Relaxed structures: P63/mcm Y5Ge3(0001) on P6/mmm TaB2(10-11)

1 cell of Y5Ge3(0001) on 5 of TaB2(10-11), with [2-1-10] along [10-1-2]; the film is strained by +5.0% and +0.4% in the plane and −1.7% along its normal. The learned potential PET-MAD placed the film on the substrate, for up to three pairs of terminations. DFT then relaxed up to 6 Å on each side of the interface, with the rest of the substrate held and the rest of the film rigid, and the same atoms of each slab alone.

The interface (60 B, 12 Ge, 30 Ta and 20 Y atoms), relaxed in r2SCAN+rVV10:
122
Lattice="0 8.5047 0 -7.7049 -4.2523 0 0 0 38.4" pbc="T T F"
B -7.703 -2.414 7.427
B -4.621 -2.414 7.427
B -6.162 1.838 7.427
B -3.08 1.838 7.427
B -1.539 6.091 7.427
B -6.163 -1.761 7.702
B -7.704 2.491 7.702
B -4.622 2.491 7.702
B -1.54 2.491 7.702
B -3.081 6.744 7.702
Ta -7.704 0.058 7.832
Ta -4.622 0.058 7.832
Ta -1.54 0.058 7.832
Ta -6.163 4.311 7.832
Ta -3.081 4.311 7.832
B -6.163 -0.666 9.468
B -3.081 -0.666 9.468
B -7.704 3.587 9.468
B -4.622 3.587 9.468
B -1.54 3.587 9.468
Ta -7.703 -2.481 9.823
Ta -4.622 -2.481 9.823
Ta -6.162 1.771 9.823
Ta -3.08 1.771 9.823
Ta -1.54 6.023 9.823
B -4.623 -0.075 10.147
B -1.541 -0.075 10.147
B -6.164 4.177 10.147
B -3.082 4.177 10.147
B 0 4.177 10.147
B -6.164 -3.18 11.538
B -4.623 1.073 11.538
B -1.541 1.073 11.538
B -3.082 5.325 11.538
B 0 5.325 11.538
Ta -6.163 -0.771 11.88
Ta -3.082 -0.771 11.88
Ta -4.623 3.481 11.88
Ta -1.541 3.482 11.88
Ta 0 7.734 11.88
B -6.164 1.632 12.229
B -3.082 1.632 12.229
B 0 1.632 12.229
B -4.623 5.884 12.229
B -1.541 5.884 12.229
B -4.623 -1.504 13.614
B -6.164 2.749 13.614
B -3.082 2.749 13.614
B 0 2.749 13.614
B -1.541 7.001 13.614
Ta -6.169 -3.342 13.946
Ta -4.633 0.912 13.947
Ta -7.702 0.904 13.954
Ta -1.544 0.909 13.956
Ta -3.076 5.154 13.952
B -6.169 -0.943 14.315
B -3.09 -0.946 14.314
B -4.632 3.308 14.317
B -1.544 3.31 14.313
B -0.003 7.559 14.319
B -6.168 0.205 15.687
B -3.088 0.211 15.684
B -0.005 0.211 15.684
B -4.629 4.468 15.68
B -1.546 4.464 15.685
Ta -4.622 -1.635 16.041
Ta -3.091 2.597 16.016
Ta -0.01 2.615 16.035
Ta -1.546 6.851 16.019
Ta -6.17 2.613 16.067
B -4.631 0.777 16.395
B -1.55 0.784 16.38
B -6.17 5.037 16.39
B -3.088 5.035 16.381
B -0.005 5.032 16.397
B -6.175 -2.378 17.931
B -4.631 1.899 17.859
B -1.539 1.928 17.887
B -0.007 6.148 17.863
B -3.104 6.182 17.893
Ta -6.175 0.044 18.038
Ta -3.061 0.085 18.026
Ta -0.047 0.08 18.009
Ta -4.597 4.333 18.01
Ta -1.583 4.338 18.028
B -4.643 -1.774 18.498
B -3.085 2.475 18.481
B -0.007 2.48 18.487
B -1.56 6.729 18.491
B -6.173 2.479 18.55
Ge -1.425 -0.343 20.343
Ge -3.212 3.895 20.346
Y -4.472 1.344 20.48
Y -0.163 5.596 20.488
Y -6.17 4.611 20.577
Ge -6.165 -0.911 20.721
Y -3.534 -1.927 21.244
Y -1.091 2.338 21.273
Ge -3.173 0.648 23.296
Ge -1.461 4.897 23.301
Ge -6.173 -2.898 23.444
Y -6.17 0.195 23.428
Y -4.216 3.413 23.355
Y -0.429 7.66 23.363
Y -3.577 -1.941 24.853
Y -1.048 2.31 24.854
Ge -6.16 -0.996 26.433
Y -4.281 1.27 26.358
Y -6.163 4.398 26.381
Y -0.343 5.517 26.363
Ge -1.435 -0.284 26.452
Ge -3.18 3.968 26.452
Y -3.575 -1.922 28.009
Y -1.041 2.318 28.011
Y -6.164 0.206 29.402
Y -4.265 3.35 29.44
Y -0.352 7.597 29.443
Ge -3.056 0.597 29.746
Ge -1.558 4.849 29.747
Ge -6.161 -2.768 29.772
Y -3.594 -1.96 31.094
Y -1.03 2.291 31.097

The strained slab of P63/mcm Y5Ge3(0001) alone (12 Ge and 20 Y atoms), relaxed in r2SCAN+rVV10:
32
Lattice="0 8.5047 0 -7.7049 -4.2523 0 0 0 24" pbc="T T F"
Ge -1.331 -0.422 6.636
Y -4.142 1.096 6.59
Ge -3.305 3.825 6.62
Y -6.169 4.481 6.643
Y -0.483 5.353 6.6
Ge -6.166 -0.972 6.654
Y -1.075 2.239 7.803
Y -3.556 6.483 7.8
Ge -6.172 -2.96 9.621
Y -6.165 0.113 9.568
Ge -3.172 0.552 9.587
Y -4.269 3.287 9.574
Ge -1.46 4.804 9.597
Y -0.368 7.541 9.59
Y -1.05 2.219 11.164
Y -3.579 6.473 11.163
Ge -6.162 -1.087 12.743
Y -4.283 1.179 12.668
Y -6.166 4.307 12.691
Y -0.345 5.426 12.673
Ge -1.438 -0.375 12.762
Ge -3.182 3.877 12.762
Y -1.043 2.227 14.32
Y -3.577 6.492 14.319
Y -6.166 0.115 15.712
Y -4.268 3.259 15.75
Y -0.354 7.506 15.753
Ge -6.163 -2.858 16.082
Ge -3.058 0.506 16.056
Ge -1.56 4.758 16.057
Y -1.032 2.2 17.407
Y -3.597 6.454 17.404

The interface (60 B, 12 Ge, 30 Ta and 20 Y atoms), relaxed in r2SCAN+rVV10:
122
Lattice="0 8.5047 0 -7.7049 -4.2523 0 0 0 38.4" pbc="T T F"
B -7.703 -2.414 7.403
B -4.621 -2.414 7.403
B -6.162 1.838 7.403
B -3.08 1.838 7.403
B -1.539 6.091 7.403
B -6.163 -1.761 7.678
B -7.704 2.491 7.678
B -4.622 2.491 7.678
B -1.54 2.491 7.678
B -3.081 6.744 7.678
Ta -7.704 0.058 7.809
Ta -4.622 0.058 7.809
Ta -1.54 0.058 7.809
Ta -6.163 4.311 7.809
Ta -3.081 4.311 7.809
B -6.163 -0.666 9.444
B -3.081 -0.666 9.444
B -7.704 3.587 9.444
B -4.622 3.587 9.444
B -1.54 3.587 9.444
Ta -7.703 -2.481 9.8
Ta -4.622 -2.481 9.8
Ta -6.162 1.771 9.8
Ta -3.08 1.771 9.8
Ta -1.54 6.023 9.8
B -4.623 -0.075 10.123
B -1.541 -0.075 10.123
B -6.164 4.177 10.123
B -3.082 4.177 10.123
B 0 4.177 10.123
B -6.164 -3.18 11.515
B -4.623 1.073 11.515
B -1.541 1.073 11.515
B -3.082 5.325 11.515
B 0 5.325 11.515
Ta -6.163 -0.771 11.857
Ta -3.082 -0.771 11.857
Ta -4.623 3.481 11.857
Ta -1.541 3.482 11.857
Ta 0 7.734 11.857
B -6.164 1.632 12.206
B -3.082 1.632 12.206
B 0 1.632 12.206
B -4.623 5.884 12.206
B -1.541 5.884 12.206
B -4.623 -1.504 13.591
B -6.164 2.749 13.591
B -3.082 2.749 13.591
B 0 2.749 13.591
B -1.541 7.001 13.591
Ta -6.169 -3.353 13.947
Ta -4.628 0.902 13.932
Ta -1.543 0.905 13.943
Ta -3.088 5.162 13.932
Ta -0.004 5.171 13.915
B -6.17 -0.954 14.299
B -3.094 -0.951 14.301
B -4.621 3.301 14.301
B -1.546 3.301 14.299
B -0.006 7.569 14.286
B -6.171 0.202 15.662
B -3.083 0.206 15.684
B -0.004 0.196 15.713
B -4.628 4.457 15.686
B -1.544 4.451 15.662
Ta -4.634 -1.659 16.033
Ta -6.163 2.607 15.982
Ta -3.083 2.594 16.036
Ta -0.003 2.581 16.026
Ta -1.55 6.858 15.981
B -0.007 5.045 16.322
B -4.624 0.764 16.361
B -1.544 0.775 16.388
B -6.17 5.028 16.39
B -3.092 5.014 16.362
B -4.644 1.909 17.805
B -3.078 6.163 17.801
B -6.168 -2.346 17.947
B -1.553 1.908 17.941
B -0.008 6.135 17.928
Ta -6.198 0.067 17.955
Ta -3.085 0.078 18.021
Ta -4.638 4.329 18.03
Ta -1.524 4.323 17.959
Ta -0.006 0.087 18.055
B -6.189 2.51 18.327
B -1.535 6.763 18.321
B -4.607 -1.771 18.481
B -3.119 2.48 18.482
B -0.01 2.499 18.506
Y -5.035 1.657 20.338
Y -2.687 5.932 20.336
Y -6.006 -1.85 20.776
Y -1.737 2.395 20.77
Ge -0.021 4.864 21.707
Ge -3.027 -0.116 21.911
Ge -4.692 4.135 21.881
Y -0.006 7.828 21.936
Y -4.966 1.496 23.409
Y -2.734 5.734 23.404
Y -0.008 3.605 24.825
Ge -0.004 6.684 24.927
Y -1.913 0.471 24.998
Y -5.791 4.725 24.995
Ge -4.702 -1.05 25.101
Ge -3.005 3.194 25.103
Y -5.122 1.523 26.603
Y -2.594 5.777 26.604
Y -5.788 -1.663 28.145
Y -1.93 2.595 28.148
Ge 0 4.808 28.149
Ge -2.975 -0.136 28.183
Ge -4.735 4.117 28.181
Y -0.006 7.892 28.157
Y -5.102 1.529 29.9
Y -2.623 5.79 29.903
Ge -4.876 -1.133 31.083
Ge -2.849 3.122 31.08
Y -0.01 3.85 31.106
Ge -0.008 6.877 31.056
Y -2.091 0.371 31.156
Y -5.627 4.618 31.162

The strained slab of P63/mcm Y5Ge3(0001) alone (12 Ge and 20 Y atoms), relaxed in r2SCAN+rVV10:
32
Lattice="0 8.5047 0 -7.7049 -4.2523 0 0 0 24" pbc="T T F"
Y -5.125 1.403 6.538
Y -2.611 5.718 6.54
Ge -3.004 -0.21 7.948
Ge -7.702 0.565 7.859
Ge -4.686 4.033 7.921
Y -5.716 -1.705 8.297
Y -1.982 2.561 8.322
Y -7.692 3.56 8.329
Y -5.128 1.477 9.66
Y -2.549 5.739 9.663
Ge -4.714 -1.129 11.23
Ge -7.696 2.403 11.233
Ge -2.961 3.116 11.238
Y -7.695 -0.695 11.317
Y -1.894 0.401 11.326
Y -5.791 4.656 11.312
Y -5.115 1.465 12.846
Y -2.586 5.718 12.847
Y -5.78 -1.721 14.387
Ge -2.967 -0.195 14.426
Ge -7.697 0.497 14.391
Y -1.922 2.537 14.39
Y -7.703 3.582 14.4
Ge -4.728 4.059 14.423
Y -5.095 1.47 16.142
Y -2.616 5.731 16.145
Ge -4.868 -1.191 17.326
Ge -2.842 3.064 17.322
Y -0.003 3.792 17.349
Ge -0.001 6.819 17.299
Y -2.083 0.313 17.398
Y -5.619 4.559 17.404

The interface (60 B, 12 Ge, 30 Ta and 20 Y atoms), relaxed in r2SCAN+rVV10:
122
Lattice="0 8.5047 0 -7.7049 -4.2523 0 0 0 38.4" pbc="T T F"
B -7.703 -2.414 7.024
B -4.621 -2.414 7.024
B -6.162 1.838 7.024
B -3.08 1.838 7.024
B -1.539 6.091 7.024
B -6.163 -1.761 7.299
B -7.704 2.491 7.299
B -4.622 2.491 7.299
B -1.54 2.491 7.299
B -3.081 6.744 7.299
Ta -7.704 0.058 7.43
Ta -4.622 0.058 7.43
Ta -1.54 0.058 7.43
Ta -6.163 4.311 7.43
Ta -3.081 4.311 7.43
B -6.163 -0.666 9.065
B -3.081 -0.666 9.065
B -7.704 3.587 9.065
B -4.622 3.587 9.065
B -1.54 3.587 9.065
Ta -7.703 -2.481 9.421
Ta -4.622 -2.481 9.421
Ta -6.162 1.771 9.421
Ta -3.08 1.771 9.421
Ta -1.54 6.023 9.421
B -4.623 -0.075 9.744
B -1.541 -0.075 9.744
B -6.164 4.177 9.744
B -3.082 4.177 9.744
B 0 4.177 9.744
B -6.164 -3.18 11.135
B -4.623 1.073 11.135
B -1.541 1.073 11.135
B -3.082 5.325 11.135
B 0 5.325 11.135
Ta -6.163 -0.771 11.477
Ta -3.082 -0.771 11.477
Ta -4.623 3.481 11.477
Ta -1.541 3.482 11.477
Ta 0 7.734 11.477
B -6.164 1.632 11.826
B -3.082 1.632 11.826
B 0 1.632 11.826
B -4.623 5.884 11.826
B -1.541 5.884 11.826
B -4.623 -1.504 13.211
B -6.164 2.749 13.211
B -3.082 2.749 13.211
B 0 2.749 13.211
B -1.541 7.001 13.211
Ta -1.548 0.91 13.547
Ta -6.164 -3.345 13.554
Ta -4.628 0.912 13.559
Ta -3.088 5.155 13.554
Ta 0 5.151 13.559
B -6.165 -0.945 13.927
B -3.087 -0.944 13.914
B -4.63 3.307 13.913
B -1.55 3.312 13.909
B -0.005 7.555 13.914
B -6.161 0.209 15.33
B -3.099 0.213 15.307
B -0.016 0.213 15.266
B -4.622 4.459 15.288
B -1.538 4.473 15.311
Ta -6.176 2.613 15.637
Ta -3.086 2.616 15.617
Ta -0.008 2.613 15.618
Ta -1.549 6.87 15.625
Ta -4.619 -1.644 15.654
B -7.693 0.783 16.003
B -4.634 0.783 16.025
B -1.571 0.79 15.962
B -6.17 5.02 15.971
B -3.081 5.04 15.978
B -6.178 -2.331 17.376
B -1.56 1.941 17.495
B -3.082 6.181 17.514
Ta -0.074 0.069 17.577
B -7.7 1.916 17.554
Ta -4.579 4.304 17.637
Ta -1.548 4.389 17.613
Ta -6.172 0.065 17.736
Ta -3.068 0.119 17.66
B -4.627 1.897 17.653
B -4.635 -1.768 18.049
B -6.173 2.535 18.029
B -3.077 2.516 18.036
B -0.018 2.507 17.984
B -1.547 6.742 18.087
Y -6.326 -3.048 19.735
Y -1.522 2.959 20.348
Y -3.215 6.239 20.302
Ge -1.352 0.036 20.447
Y -7.262 2.032 20.362
Ge -4.51 3.593 20.782
Ge -6.219 -0.552 20.9
Y -3.962 0.918 21.909
Y -6.767 -3.286 22.362
Ge -4.435 -1.579 23.733
Y -7.288 -0.047 23.688
Y -3.392 4.18 23.662
Ge -1.536 1.898 23.767
Ge -6.179 2.641 23.758
Y -1.49 7.304 23.763
Y -6.581 -3.254 25.327
Y -4.052 0.999 25.328
Y -7.273 2.051 26.849
Y -3.354 6.304 26.841
Ge -6.21 -0.689 26.912
Ge -1.427 0.046 26.888
Y -1.453 3.146 26.867
Ge -4.455 3.627 26.898
Y -4.05 1.003 28.36
Y -6.54 -3.273 28.686
Y -7.244 -0.133 29.847
Y -3.405 4.252 29.832
Y -1.385 7.412 29.814
Ge -4.363 -1.475 29.991
Ge -1.611 1.938 29.986
Ge -6.087 2.547 30.001
Y -4.033 1.014 31.421

The strained slab of P63/mcm Y5Ge3(0001) alone (12 Ge and 20 Y atoms), relaxed in r2SCAN+rVV10:
32
Lattice="0 8.5047 0 -7.7049 -4.2523 0 0 0 25.6" pbc="T T F"
Y -6.675 -3.29 6.644
Ge -6.354 -0.778 8.057
Ge -1.379 0.014 8.061
Ge -4.575 3.689 8.056
Y -7.227 2.026 8.292
Y -1.589 3.049 8.297
Y -3.492 6.377 8.289
Y -4.13 0.995 9.494
Y -6.652 -3.268 9.746
Ge -4.473 -1.594 11.202
Ge -1.563 1.908 11.215
Ge -6.24 2.609 11.216
Y -1.517 7.335 11.244
Y -7.327 -0.097 11.273
Y -3.442 4.162 11.259
Y -6.647 -3.274 12.806
Y -4.118 0.979 12.808
Y -7.338 2.031 14.329
Y -1.519 3.126 14.346
Y -3.42 6.284 14.32
Ge -6.275 -0.708 14.392
Ge -1.492 0.027 14.367
Ge -4.521 3.607 14.378
Y -4.116 0.984 15.84
Y -6.606 -3.293 16.165
Y -7.31 -0.153 17.326
Y -3.471 4.232 17.312
Y -1.451 7.392 17.293
Ge -4.429 -1.495 17.47
Ge -1.676 1.918 17.466
Ge -6.153 2.528 17.48
Y -4.098 0.994 18.9
